Relaxed structures from a DFT study of these cases:
- N on O's site with added H near the interface of amorphous Al2O3 on amorphous InGaZn4O7
- N on O's site near the interface of amorphous Al2O3 on amorphous InGaZn4O7

They can include metastable forms and reference structures, such as a clean host or a free molecule. Learned potentials proposed many of the starting structures, and made any amorphous part.

A periodic cell (Al52Ga11In11NO154Zn44, charge +2, net moment 1 μB), relaxed in r2SCAN:
273
Lattice="11 0 0 0 11 0 0 0 25.5228" pbc="T T T"
O 2.195 0.319 0.025
Al 3.631 1.357 0.041
Zn 3.584 4.395 0.03
Zn 0.564 1.325 0.166
O 5.537 3.91 0.167
O 8.558 7.748 0.187
Al 10.688 4.581 0.347
Zn 2.28 6.944 0.339
Zn 10.525 7.903 0.386
Zn 5.101 8.644 0.381
Ga 6.658 0.51 0.506
In 7.544 5.823 0.623
O 7.008 9.738 0.596
O 3.222 8.83 0.78
Zn 8.636 2.333 1.383
O 3.012 5.596 1.44
O 6.034 7.201 1.448
O 3.982 1.898 1.698
O 10.439 1.581 1.82
O 7.767 4.015 2.039
O 6.898 1.391 2.115
O 0.895 7.598 2.069
In 7.754 8.473 2.131
O 10.854 4.482 2.151
In 5.717 3.202 2.26
Zn 4.478 6.513 2.37
Zn 1.378 5.706 2.569
O 8.732 6.659 2.648
Zn 2.377 8.88 2.597
Zn 10.726 10.905 2.732
Ga 3.091 0.96 3.025
O 9.559 9.387 2.954
O 1.705 10.692 3.005
Zn 0.359 2.771 3.161
O 4.87 4.859 3.335
Zn 10.484 7.674 3.445
In 8.986 4.809 3.588
O 3.83 7.917 3.606
O 6.998 9.625 3.694
Zn 6.379 0.629 3.834
O 2.185 2.418 3.823
O 4.448 10.995 3.805
O 5.515 2.487 4.444
Zn 5.255 9.019 4.418
O 1.975 5.465 4.452
Ga 8.714 10.05 4.61
O 10.216 3.37 4.714
In 3.449 3.846 4.667
O 10.35 0.182 4.766
Zn 5.735 5.769 4.813
O 1.007 8.43 4.77
O 9.993 6.345 5.044
Zn 1.164 10.398 5.024
Zn 2.657 7.299 5.054
O 7.572 5.017 5.205
O 7.741 0.482 5.401
O 6.36 7.412 5.514
Zn 4.404 0.652 5.662
In 0.382 4.856 5.742
Ga 8.15 6.882 5.755
O 8.959 8.674 5.836
Zn 9.476 1.607 5.877
O 2.533 0.268 6.124
O 4.703 4.63 6.124
In 6.531 3.305 6.188
O 5.055 9.809 6.214
In 10.865 8.042 6.488
O 1.803 3.581 6.652
O 3.356 7.701 6.803
Zn 1.55 1.637 6.933
Zn 6.677 10.781 6.896
O 5.502 1.513 7.117
O 8.3 2.568 7.221
Zn 5.417 8.137 7.211
Zn 2.992 9.631 7.303
O 0.643 6.25 7.404
O 10.762 1.367 7.53
O 0.967 9.378 7.564
N 8.627 6.871 7.667
Zn 4.642 5.114 7.981
O 8.815 5.637 8.183
Zn 2.406 6.902 8.241
O 6.28 4.07 8.347
O 6.738 9.578 8.41
Zn 9.822 2.729 8.511
Ga 1.93 3.818 8.499
Zn 4.226 1.21 8.575
O 5.504 6.768 8.587
Zn 0.16 10.757 8.595
Zn 6.951 2.286 8.732
O 2.529 2.12 8.886
O 3.884 10.324 8.929
Zn 10.594 5.822 9.032
O 3.04 5.114 9.119
In 8.336 8.529 9.184
O 0.229 3.97 9.313
Zn 7.03 5.546 9.273
O 9.542 10.174 9.621
O 5.697 1.401 9.952
O 8.6 2.195 10.047
O 2.455 7.681 9.955
Zn 5.696 10.261 10.057
O 1.179 10.965 10.255
O 10.464 7.137 10.375
Zn 5.382 7.37 10.395
O 7.49 7.049 10.453
Ga 8.612 0.414 10.726
In 2.855 9.636 10.68
In 2.134 1.694 10.985
Ga 1.134 7.288 11.148
Zn 3.442 5.117 11.219
O 6.566 3.922 11.33
O 4.781 8.922 11.307
O 7.246 10.373 11.256
Ga 5.347 2.464 11.4
Ga 8.32 3.452 11.425
Zn 0.355 4.377 11.396
Zn 10.791 10.002 11.406
O 3.67 3.199 11.473
O 9.484 4.837 11.639
O 3.486 0.339 11.818
Zn 8.933 7.006 11.782
O 4.913 6.163 11.931
O 1.66 5.718 12.037
O 9.815 0.513 12.084
O 1.208 8.861 12.07
O 0.717 2.67 12.153
O 9.392 8.732 12.617
Zn 6.407 5.333 12.807
O 8.398 2.509 13.011
Zn 4.729 7.867 13.018
Zn 7.715 9.655 12.998
O 5.605 1.617 13.123
Ga 10.207 1.969 13.177
Al 4.102 0.505 13.432
O 8.021 6.243 13.548
Zn 9.669 5.277 13.732
Zn 10.986 8.617 13.699
O 2.979 7.509 13.848
Al 1.966 6.048 14.02
Zn 4.297 3.253 14.116
O 0.157 6.667 14.13
O 6.384 8.35 14.074
Ga 7.014 2.354 14.218
Zn 1.596 2.659 14.163
O 2.712 4.409 14.201
O 3.202 1.636 14.328
O 10.473 3.695 14.339
O 6.179 4.072 14.327
O 4.224 9.947 14.333
O 0.243 1.198 14.404
O 7.19 10.701 14.586
Al 2.846 8.878 14.949
O 1.23 9.596 14.858
Al 7.597 7.32 14.952
Al 5.795 9.773 15.26
Al 0.362 10.972 15.582
O 7.778 1.883 15.817
O 9.12 7.789 15.79
O 1.709 5.976 15.898
O 9.693 10.397 15.941
Al 8.114 0.172 16.005
O 4.303 5.7 15.985
Al 0.082 6.736 15.988
Al 10.728 3.763 16.082
Al 2.897 4.473 16.13
Al 5.87 4.788 16.069
O 1.464 3.242 16.226
O 4.606 3.248 16.159
O 6.791 6.389 16.177
O 10.055 5.396 16.519
O 5.327 0.153 16.553
O 3.186 8.367 16.588
O 6.448 8.915 16.679
O 7.37 4.165 16.99
Al 9.728 8.95 16.98
O 0.866 0.538 17.082
Al 4.834 1.783 17.12
O 0.326 8.171 17.065
O 9.831 2.869 17.236
Al 3.551 6.497 17.433
Al 1.605 1.996 17.525
Al 8.557 5.341 17.546
Al 7.942 2.541 17.559
O 7.735 0.021 17.747
Al 6.438 7.457 17.779
Al 1.915 8.627 17.839
O 3.273 1.529 17.926
O 3.028 4.745 17.903
Al 6.085 10.25 17.989
O 6.159 2.333 18.218
O 5.068 6.505 18.415
O 7.812 6.612 18.531
O 2.449 7.189 18.639
O 9.471 9.427 18.667
O 2.221 10.029 18.823
O 1.089 2.949 18.91
O 5.939 8.803 19.046
O 8.783 1.909 19.111
Al 10.202 3.071 19.107
O 9.183 4.578 19.093
Al 3.326 0.338 19.243
O 5.088 0.133 19.325
Al 8.944 0.144 19.255
Al 2.501 4.189 19.469
Al 5.741 3.105 19.731
O 3.938 3.121 20.086
O 6.474 4.696 20.06
O 1.139 5.292 20.076
Al 5.206 5.931 20.088
O 0.73 8.405 20.128
Al 10.002 8.505 20.065
Al 8.193 5.624 20.155
O 10.674 0.249 20.258
Al 2.028 6.958 20.342
Al 1.186 10.139 20.414
O 9.328 7 20.469
O 3.578 5.591 20.635
Al 5.028 8.653 20.568
O 7.748 10.796 20.559
O 2.445 0.426 20.781
Al 6.101 0.353 20.87
O 10.541 3.025 20.945
O 3.3 8.349 20.981
O 5.891 2.075 21.155
O 5.859 7.171 21.183
Al 0.581 4.354 21.428
Al 10.746 1.423 21.672
O 9.531 9.189 21.652
O 5.295 9.988 21.664
Al 4.229 2.643 21.842
O 8.384 5.545 22.031
O 2.204 3.751 22.051
O 1.833 6.642 22.146
Al 9.03 7.295 22.197
Al 8.4 10.477 22.232
O 0.961 10.061 22.352
O 9.234 1.121 22.52
Al 3.294 5.346 22.51
Al 2.353 0.317 22.576
O 3.956 1.153 22.775
O 4.715 4.092 22.809
Al 2.969 8.082 22.753
O 6.835 0.324 22.999
O 1.065 1.608 22.95
O 10.803 4.803 22.973
O 7.635 7.943 23.009
Al 5.973 7.233 23.077
O 4.211 6.844 23.162
Al 8.97 4.571 23.339
O 10.434 7.494 23.294
O 7.56 3.38 23.396
Al 10.619 9.317 23.368
Al 5.071 10.574 23.39
Al 7.902 1.66 23.543
O 3.26 9.854 23.5
Al 0.821 6.355 23.659
Al 1.648 3.266 23.778
O 8.966 9.947 23.905
Al 6.046 4.219 23.983
O 2.29 5.098 24.095
O 5.765 8.876 24.104
O 6.53 5.887 24.198
O 1.933 7.873 24.231
Al 7.701 8.891 24.559
O 3.027 2.741 24.761
Al 2.13 9.575 25.02
O 5.06 0.422 25.092
O 0.403 3.163 25.116
O 9.078 4.734 25.128
O 0.302 9.56 25.088
O 8.03 1.478 25.271
O 0.353 6.143 25.434

A periodic cell (Al52Ga11In11NO154Zn44, charge +3), relaxed in r2SCAN:
273
Lattice="11 0 0 0 11 0 0 0 25.5228" pbc="T T T"
O 2.2 0.318 0.005
Al 3.643 1.347 0.011
Zn 0.576 1.344 0.147
Zn 3.607 4.375 0.055
O 5.602 3.974 0.152
Zn 2.372 6.861 0.203
Al 10.659 4.61 0.341
O 8.544 7.648 0.319
Zn 10.553 7.903 0.437
Zn 5.081 8.645 0.375
Ga 6.681 0.497 0.514
In 7.363 5.726 0.495
O 7.016 9.716 0.618
O 3.198 8.79 0.763
Zn 8.636 2.384 1.357
O 2.999 5.594 1.44
O 6.014 7.17 1.427
O 4 1.917 1.665
O 10.438 1.633 1.798
O 7.773 4.106 2.025
O 6.919 1.424 2.111
O 0.798 7.61 2.128
O 10.77 4.562 2.164
In 7.711 8.459 2.18
In 5.722 3.207 2.271
Zn 4.455 6.521 2.387
Zn 1.36 5.752 2.563
Zn 2.333 8.873 2.564
Zn 10.704 10.939 2.679
O 9.543 9.435 2.935
O 1.693 10.716 2.946
Ga 3.088 0.979 2.981
Zn 0.349 2.796 3.155
O 4.87 4.857 3.322
O 8.469 6.899 3.401
In 8.994 4.816 3.609
Zn 10.506 7.782 3.578
O 3.806 7.945 3.575
O 6.987 9.675 3.72
O 4.43 0.015 3.785
Zn 6.373 0.642 3.827
O 2.184 2.437 3.783
O 5.503 2.48 4.444
O 2.007 5.478 4.44
Zn 5.221 9.048 4.413
Ga 8.731 10.111 4.604
O 10.36 0.235 4.734
O 10.232 3.383 4.716
In 3.456 3.845 4.656
Zn 5.738 5.758 4.815
O 1.065 8.513 4.801
Zn 1.189 10.485 4.95
Zn 2.687 7.313 5.051
O 7.56 4.978 5.184
O 10.144 6.368 5.154
O 7.751 0.522 5.416
Ga 8.136 7.006 5.377
O 6.29 7.449 5.468
Zn 4.391 0.702 5.64
In 0.434 4.85 5.756
O 9.023 8.702 5.811
Zn 9.49 1.641 5.88
O 2.522 0.281 6.127
O 4.72 4.611 6.12
In 6.557 3.314 6.183
O 5.006 9.85 6.208
In 10.932 8.059 6.5
O 1.829 3.573 6.659
O 3.376 7.687 6.81
Zn 6.65 10.81 6.875
Zn 1.56 1.633 6.988
O 5.504 1.552 7.124
O 8.321 2.599 7.24
Zn 5.44 8.144 7.186
Zn 3.034 9.644 7.277
O 10.764 1.325 7.535
O 0.653 6.242 7.469
N 8.438 6.871 7.514
O 1.04 9.264 7.713
O 8.899 5.787 7.864
Zn 4.656 5.133 7.951
Zn 2.372 6.937 8.243
O 6.323 4.135 8.394
O 6.658 9.574 8.36
Zn 9.843 2.684 8.535
Ga 1.939 3.841 8.505
Zn 4.239 1.233 8.584
O 5.48 6.793 8.621
Zn 0.164 10.71 8.589
Zn 6.957 2.328 8.737
O 2.533 2.136 8.897
O 3.856 10.355 8.944
O 3.062 5.122 9.122
Zn 10.584 5.812 9.061
O 0.22 3.963 9.306
In 8.172 8.58 9.312
Zn 6.795 5.515 9.6
O 9.538 10.151 9.588
O 5.734 1.39 9.965
O 2.641 7.652 10.004
O 8.6 2.18 10.058
Zn 5.657 10.257 10.052
Zn 4.763 7.395 10.256
O 1.135 10.995 10.277
O 10.589 7.1 10.401
O 7.65 6.949 10.46
Ga 8.615 0.392 10.699
In 2.814 9.714 10.704
In 2.118 1.717 10.989
O 7.311 10.204 11.142
Ga 1.247 7.269 11.166
O 6.578 3.944 11.311
Zn 3.453 5.055 11.27
O 4.74 8.967 11.321
Ga 5.365 2.449 11.411
Ga 8.337 3.449 11.43
Zn 0.368 4.386 11.418
Zn 10.76 9.968 11.408
O 3.688 3.172 11.482
O 9.504 4.827 11.647
O 3.485 0.385 11.827
Zn 9.039 6.966 11.797
O 4.921 6.168 11.868
O 1.24 8.863 12.042
O 9.765 0.48 12.101
O 1.705 5.694 12.053
O 0.698 2.667 12.154
O 9.438 8.714 12.605
Zn 6.419 5.378 12.804
O 8.399 2.515 13.012
Zn 4.773 7.871 12.995
Zn 7.746 9.628 12.981
O 5.631 1.602 13.118
Ga 10.2 1.945 13.178
Al 4.112 0.509 13.441
O 8.045 6.234 13.561
Zn 0.023 8.598 13.698
Zn 9.672 5.251 13.772
O 3.01 7.497 13.834
Al 1.992 6.042 14.044
Zn 4.305 3.254 14.128
O 0.18 6.649 14.13
O 6.409 8.339 14.059
Ga 7.019 2.368 14.224
Zn 1.598 2.637 14.18
O 2.712 4.393 14.209
O 3.222 1.636 14.349
O 6.175 4.082 14.307
O 4.246 9.941 14.321
O 0.263 1.162 14.374
O 10.474 3.662 14.352
O 7.216 10.685 14.562
O 1.256 9.58 14.845
Al 2.875 8.867 14.94
Al 7.613 7.313 14.959
Al 5.818 9.767 15.245
Al 0.374 10.95 15.57
O 7.778 1.874 15.812
O 9.141 7.771 15.794
O 1.727 5.981 15.912
O 9.703 10.384 15.932
Al 8.125 0.163 15.993
O 4.304 5.69 15.979
Al 0.089 6.731 15.994
Al 10.73 3.742 16.094
Al 2.905 4.458 16.137
Al 5.874 4.784 16.069
O 1.468 3.23 16.233
O 4.622 3.243 16.162
O 6.79 6.384 16.171
O 5.345 0.146 16.539
O 10.066 5.38 16.517
O 3.203 8.367 16.584
O 6.478 8.91 16.664
O 7.376 4.152 16.982
Al 9.736 8.945 16.983
O 0.877 0.52 17.068
Al 4.84 1.771 17.116
O 0.337 8.175 17.06
O 9.829 2.848 17.244
Al 3.545 6.494 17.422
Al 1.608 1.977 17.526
Al 8.566 5.323 17.544
Al 7.939 2.521 17.564
O 7.745 0.027 17.74
Al 6.442 7.449 17.769
Al 1.926 8.632 17.828
O 3.279 1.516 17.922
O 3.034 4.737 17.902
Al 6.098 10.245 17.977
O 6.158 2.322 18.223
O 5.064 6.505 18.405
O 7.811 6.594 18.521
O 2.44 7.186 18.627
O 9.472 9.425 18.669
O 2.22 10.026 18.829
O 1.088 2.93 18.912
O 5.946 8.797 19.029
O 8.778 1.903 19.127
Al 10.2 3.055 19.114
O 9.19 4.569 19.095
Al 3.328 0.333 19.247
O 5.09 0.115 19.32
Al 8.945 0.139 19.261
Al 2.495 4.177 19.458
Al 5.732 3.099 19.732
O 3.923 3.108 20.079
O 6.465 4.691 20.06
O 1.136 5.277 20.069
Al 8.192 5.618 20.144
Al 5.202 5.931 20.076
O 0.724 8.398 20.142
Al 9.997 8.51 20.074
O 10.678 0.235 20.268
Al 2.017 6.95 20.327
Al 1.191 10.129 20.419
O 9.307 7.008 20.464
Al 5.021 8.659 20.545
O 3.575 5.59 20.627
O 7.752 10.785 20.57
O 2.45 0.42 20.794
Al 6.103 0.342 20.861
O 10.54 3.008 20.957
O 3.292 8.353 20.962
O 5.87 2.059 21.153
O 5.856 7.18 21.169
Al 0.582 4.34 21.424
Al 10.749 1.404 21.685
O 9.523 9.178 21.672
O 5.3 9.977 21.664
Al 4.199 2.621 21.828
O 8.397 5.526 22.014
O 2.2 3.75 22.062
O 1.822 6.632 22.132
Al 9.022 7.281 22.196
Al 8.389 10.455 22.253
O 0.957 10.057 22.37
O 9.246 1.087 22.544
Al 3.288 5.351 22.494
Al 2.351 0.311 22.591
Al 2.953 8.092 22.727
O 3.951 1.149 22.8
O 4.691 4.074 22.779
O 6.837 0.312 23.007
O 1.065 1.609 22.976
O 10.813 4.791 22.976
Al 5.954 7.25 23.046
O 4.194 6.86 23.149
O 7.643 7.901 23.054
Al 8.981 4.548 23.313
O 10.416 7.481 23.301
O 7.562 3.359 23.366
Al 10.611 9.303 23.382
Al 5.08 10.562 23.391
Al 7.906 1.643 23.542
O 3.266 9.845 23.5
Al 0.801 6.357 23.642
Al 1.652 3.283 23.788
Al 6.035 4.186 23.903
O 8.953 9.909 23.94
O 2.309 5.12 24.104
O 6.483 5.86 24.097
O 5.772 8.865 24.113
O 1.908 7.884 24.199
Al 7.713 8.836 24.609
O 3.045 2.753 24.76
Al 2.119 9.565 25.011
O 5.077 0.404 25.102
O 0.421 3.197 25.143
O 9.053 4.733 25.103
O 0.293 9.551 25.108
O 8.034 1.484 25.272
O 0.364 6.152 25.433

A periodic cell (Al52Ga11In11NO154Zn44, charge +4, net moment 1 μB), relaxed in r2SCAN:
273
Lattice="11 0 0 0 11 0 0 0 25.5228" pbc="T T T"
O 2.196 0.32 0.004
Al 3.64 1.349 0.023
Zn 0.574 1.348 0.136
Zn 3.603 4.381 0.057
O 5.601 3.987 0.152
Zn 2.349 6.879 0.225
Al 10.661 4.609 0.338
O 8.541 7.655 0.286
Zn 10.546 7.911 0.433
Zn 5.083 8.642 0.364
Ga 6.671 0.502 0.504
In 7.365 5.732 0.498
O 7.006 9.721 0.588
O 3.203 8.798 0.754
Zn 8.635 2.369 1.345
O 3 5.6 1.439
O 6.013 7.177 1.423
O 4.001 1.908 1.677
O 10.443 1.631 1.788
O 7.777 4.095 2.013
O 6.919 1.418 2.1
O 0.823 7.615 2.121
In 7.72 8.478 2.138
O 10.784 4.552 2.161
In 5.732 3.213 2.272
Zn 4.456 6.527 2.39
Zn 1.363 5.749 2.566
Zn 2.358 8.877 2.556
Zn 10.723 10.939 2.665
O 9.549 9.44 2.891
Ga 3.091 0.975 2.999
O 1.704 10.7 2.968
Zn 0.36 2.781 3.147
O 4.867 4.866 3.327
O 8.507 6.878 3.292
In 9.013 4.78 3.588
Zn 10.529 7.804 3.569
O 3.805 7.945 3.594
O 6.981 9.68 3.683
O 4.435 0.029 3.819
Zn 6.372 0.662 3.832
O 2.188 2.429 3.799
O 5.563 2.503 4.421
O 1.998 5.476 4.443
Zn 5.238 9.04 4.404
Ga 8.726 10.112 4.56
O 10.358 0.222 4.719
O 10.238 3.354 4.711
In 3.454 3.85 4.652
Zn 5.731 5.752 4.83
O 1.005 8.469 4.857
Zn 1.163 10.432 4.964
Zn 2.655 7.321 5.063
O 7.58 5.005 5.168
O 10.091 6.325 5.153
Ga 8.157 7.01 5.202
O 7.763 0.518 5.405
O 6.342 7.426 5.479
Zn 4.38 0.641 5.682
In 0.43 4.831 5.745
O 8.983 8.671 5.713
Zn 9.494 1.627 5.87
O 2.505 0.223 6.146
O 4.717 4.602 6.123
In 6.566 3.318 6.174
O 5.07 9.824 6.203
In 10.823 8.004 6.556
O 1.831 3.547 6.653
O 3.392 7.7 6.808
Zn 6.69 10.799 6.876
Zn 1.558 1.617 6.962
O 5.507 1.537 7.108
O 8.329 2.597 7.238
Zn 5.468 8.149 7.194
Zn 2.973 9.607 7.308
O 0.702 6.199 7.439
O 10.765 1.31 7.529
O 0.988 9.206 7.74
N 8.749 7.071 7.81
Zn 4.651 5.113 7.96
O 8.797 5.864 8.153
Zn 2.39 6.932 8.236
O 6.317 4.12 8.372
O 6.665 9.593 8.392
Zn 9.854 2.678 8.528
Ga 1.946 3.822 8.495
Zn 4.239 1.229 8.56
O 5.473 6.791 8.604
Zn 0.163 10.697 8.584
Zn 6.961 2.326 8.732
O 2.543 2.124 8.902
O 3.839 10.353 8.931
Zn 10.665 5.789 9.035
O 3.063 5.103 9.132
O 0.24 3.93 9.326
Zn 6.913 5.59 9.409
In 8.096 8.698 9.549
O 9.55 10.191 9.631
O 5.731 1.388 9.959
O 2.655 7.635 10.008
O 8.609 2.198 10.067
Zn 5.625 10.295 10.054
Zn 4.811 7.365 10.272
O 1.139 10.986 10.279
O 10.61 7.042 10.418
O 7.572 6.976 10.534
Ga 8.64 0.438 10.736
In 2.817 9.697 10.694
In 2.121 1.711 10.983
O 7.327 10.217 11.146
Zn 3.456 5.048 11.244
Ga 1.261 7.254 11.167
O 6.565 3.927 11.328
O 4.759 8.968 11.303
Ga 5.364 2.449 11.405
Ga 8.324 3.467 11.433
Zn 0.37 4.378 11.423
Zn 10.782 9.973 11.414
O 3.685 3.166 11.524
O 9.506 4.825 11.674
O 3.48 0.369 11.826
Zn 9.055 6.918 11.784
O 4.889 6.172 11.901
O 1.713 5.685 12.078
O 1.252 8.849 12.051
O 9.767 0.456 12.157
O 0.705 2.656 12.171
O 9.441 8.684 12.593
Zn 6.413 5.372 12.771
O 8.399 2.505 13.003
Zn 4.776 7.889 12.985
Zn 7.779 9.632 13
O 5.627 1.584 13.112
Ga 10.199 1.95 13.196
Al 4.108 0.502 13.437
O 8.025 6.217 13.573
Zn 0.032 8.586 13.691
Zn 9.661 5.256 13.79
O 3.033 7.487 13.864
Al 2.001 6.037 14.023
O 6.41 8.363 14.05
Zn 4.304 3.247 14.088
Ga 7.018 2.344 14.206
Zn 1.605 2.62 14.161
O 2.716 4.39 14.228
O 0.195 6.644 14.163
O 6.169 4.063 14.306
O 4.242 9.941 14.33
O 0.248 1.181 14.42
O 3.226 1.631 14.355
O 10.468 3.668 14.356
O 7.218 10.706 14.554
Al 7.582 7.311 14.943
Al 2.877 8.87 14.949
O 1.258 9.581 14.851
Al 5.822 9.785 15.241
Al 0.364 10.938 15.581
O 7.793 1.886 15.803
O 9.079 7.739 15.819
O 1.778 5.988 15.931
O 9.693 10.358 15.918
Al 8.132 0.172 15.987
O 4.316 5.651 16.047
Al 0.137 6.714 16.013
Al 10.732 3.72 16.091
Al 2.877 4.425 16.123
Al 5.898 4.733 16.062
O 6.652 6.409 16.121
O 1.464 3.213 16.239
O 4.601 3.248 16.16
O 5.347 0.158 16.534
O 10.12 5.37 16.543
O 3.187 8.352 16.599
O 6.476 8.926 16.661
O 7.42 4.185 16.959
O 0.318 8.176 17.05
Al 9.7 8.923 16.977
O 0.848 0.514 17.091
Al 4.832 1.773 17.112
O 9.828 2.858 17.262
Al 3.495 6.536 17.417
Al 1.601 1.968 17.543
Al 7.945 2.519 17.555
Al 8.642 5.3 17.579
O 7.746 0.057 17.732
Al 6.409 7.464 17.763
Al 1.893 8.643 17.842
O 3.274 1.512 17.918
O 3.011 4.747 17.893
Al 6.104 10.263 17.978
O 6.16 2.362 18.193
O 5.022 6.529 18.408
O 7.803 6.588 18.452
O 2.389 7.183 18.627
O 9.458 9.437 18.654
O 2.223 10.035 18.826
O 1.101 2.947 18.918
O 5.935 8.808 19.021
O 8.764 1.92 19.134
Al 10.201 3.055 19.136
O 9.204 4.58 19.132
O 5.104 0.145 19.316
Al 8.944 0.153 19.26
Al 3.338 0.338 19.255
Al 2.514 4.189 19.507
Al 5.749 3.101 19.727
O 6.462 4.707 20.041
O 3.94 3.106 20.068
O 1.122 5.283 20.067
Al 5.185 5.937 20.07
O 0.704 8.41 20.124
Al 9.975 8.53 20.064
Al 8.166 5.62 20.155
O 10.672 0.248 20.253
Al 1.987 6.962 20.332
O 9.235 7.045 20.432
Al 1.18 10.141 20.419
Al 5.012 8.658 20.539
O 3.559 5.572 20.61
O 7.753 10.781 20.56
O 2.444 0.429 20.787
Al 6.112 0.347 20.882
O 10.548 3.003 20.96
O 3.28 8.346 20.951
O 5.892 2.073 21.148
O 5.848 7.179 21.156
Al 0.574 4.346 21.429
Al 10.753 1.4 21.692
O 9.528 9.188 21.666
O 5.283 9.979 21.651
Al 4.221 2.623 21.825
O 2.198 3.755 22.044
O 8.408 5.534 22.007
O 1.816 6.634 22.128
Al 9.015 7.294 22.184
Al 8.39 10.458 22.246
O 0.947 10.073 22.356
O 9.241 1.091 22.534
Al 3.282 5.349 22.495
Al 2.353 0.318 22.586
Al 2.951 8.091 22.725
O 3.959 1.149 22.779
O 4.694 4.081 22.77
O 6.829 0.318 22.977
O 1.071 1.614 22.975
O 10.807 4.797 22.975
Al 5.95 7.253 23.038
O 7.632 7.919 23.027
O 4.191 6.856 23.13
Al 8.976 4.557 23.317
O 10.416 7.484 23.281
O 7.558 3.369 23.358
Al 10.608 9.307 23.375
Al 5.07 10.562 23.384
Al 7.898 1.651 23.527
O 3.255 9.849 23.489
Al 0.798 6.36 23.643
Al 1.66 3.284 23.786
Al 6.033 4.196 23.905
O 8.95 9.915 23.929
O 2.303 5.115 24.096
O 6.491 5.869 24.089
O 5.759 8.866 24.095
O 1.91 7.882 24.196
Al 7.707 8.842 24.588
O 3.056 2.754 24.755
Al 2.118 9.569 25.007
O 5.069 0.409 25.089
O 0.425 3.201 25.135
O 9.052 4.737 25.105
O 0.292 9.552 25.096
O 8.023 1.484 25.255
O 0.357 6.159 25.431
